Relaxed structures: P42/mnm SnO2(100) on Cmc21 Si2N2O(110)

5 cells of SnO2(100) on 3 of Si2N2O(110), with [010] along [001]; the film is strained by +2.0% and −2.3% in the plane and −0.1% along its normal. The learned potential PET-MAD placed the film on the substrate, for up to three pairs of terminations. DFT then relaxed up to 6 Å on each side of the interface, with the rest of the substrate held and the rest of the film rigid, and the same atoms of each slab alone.

The strained slab of P42/mnm SnO2(100) alone (80 O and 40 Sn atoms), relaxed in r2SCAN+rVV10:
120
Lattice="4.8488 0 0 0 15.6522 0 0 0 32" pbc="T T F"
O 1.575 2.861 6.624
O 1.575 5.991 6.624
O 1.575 9.122 6.624
O 1.575 12.252 6.624
O 1.575 15.383 6.624
Sn 2.172 1.296 7.682
Sn 2.172 4.426 7.682
Sn 2.172 7.556 7.682
Sn 2.172 10.687 7.682
Sn 2.172 13.817 7.682
O 3.285 2.861 8.553
O 3.285 5.992 8.553
O 3.285 9.122 8.553
O 3.285 12.252 8.553
O 3.285 15.383 8.553
O 0.779 1.296 9.162
O 0.779 4.426 9.162
O 0.778 7.556 9.161
O 0.778 10.687 9.161
O 0.778 13.817 9.162
Sn 4.656 2.861 10.072
Sn 4.656 5.991 10.072
Sn 4.656 9.122 10.072
Sn 4.655 12.252 10.072
Sn 4.656 15.383 10.072
O 3.721 1.296 11.009
O 3.721 4.426 11.009
O 3.721 7.556 11.009
O 3.721 10.687 11.01
O 3.721 13.818 11.009
O 1.303 2.86 11.496
O 1.303 5.991 11.496
O 1.303 9.121 11.497
O 1.303 12.252 11.496
O 1.303 15.382 11.496
Sn 2.226 1.295 12.44
Sn 2.226 4.425 12.44
Sn 2.226 7.556 12.44
Sn 2.226 10.686 12.44
Sn 2.226 13.816 12.44
O 3.132 2.865 13.405
O 3.132 5.995 13.405
O 3.132 9.126 13.405
O 3.132 12.256 13.405
O 3.132 15.387 13.405
O 0.708 1.3 13.85
O 0.708 4.431 13.85
O 0.708 7.561 13.85
O 0.708 10.692 13.85
O 0.708 13.822 13.85
Sn 4.651 2.861 14.814
Sn 4.651 5.991 14.814
Sn 4.651 9.121 14.814
Sn 4.651 12.252 14.814
Sn 4.651 15.382 14.814
O 3.744 1.29 15.777
O 3.744 4.421 15.777
O 3.744 7.551 15.777
O 3.744 10.682 15.777
O 3.744 13.812 15.777
O 1.319 2.855 16.224
O 1.319 5.986 16.224
O 1.319 9.116 16.224
O 1.319 12.246 16.224
O 1.319 15.377 16.224
Sn 2.226 1.295 17.187
Sn 2.226 4.425 17.187
Sn 2.226 7.556 17.187
Sn 2.226 10.686 17.187
Sn 2.226 13.816 17.187
O 3.132 2.865 18.153
O 3.132 5.995 18.153
O 3.132 9.126 18.153
O 3.132 12.256 18.153
O 3.132 15.387 18.153
O 0.708 1.3 18.597
O 0.708 4.431 18.597
O 0.708 7.561 18.597
O 0.708 10.692 18.597
O 0.708 13.822 18.597
Sn 4.651 2.861 19.561
Sn 4.651 5.991 19.561
Sn 4.651 9.121 19.561
Sn 4.651 12.252 19.561
Sn 4.651 15.382 19.561
O 3.733 1.296 20.507
O 3.733 4.426 20.507
O 3.733 7.556 20.507
O 3.733 10.687 20.507
O 3.733 13.817 20.507
O 1.301 2.86 20.991
O 1.301 5.99 20.991
O 1.301 9.121 20.991
O 1.301 12.251 20.991
O 1.301 15.382 20.991
Sn 2.234 1.294 21.931
Sn 2.234 4.425 21.931
Sn 2.234 7.555 21.931
Sn 2.234 10.686 21.931
Sn 2.234 13.816 21.931
O 3.201 2.86 22.843
O 3.201 5.99 22.843
O 3.201 9.121 22.843
O 3.201 12.251 22.843
O 3.201 15.382 22.843
O 0.854 1.294 23.446
O 0.854 4.425 23.446
O 0.854 7.555 23.446
O 0.854 10.685 23.446
O 0.854 13.816 23.446
Sn 4.601 2.86 24.324
Sn 4.601 5.99 24.324
Sn 4.601 9.12 24.324
Sn 4.601 12.251 24.324
Sn 4.601 15.381 24.324
O 4.012 1.294 25.386
O 4.012 4.425 25.386
O 4.012 7.555 25.386
O 4.012 10.685 25.386
O 4.012 13.816 25.386
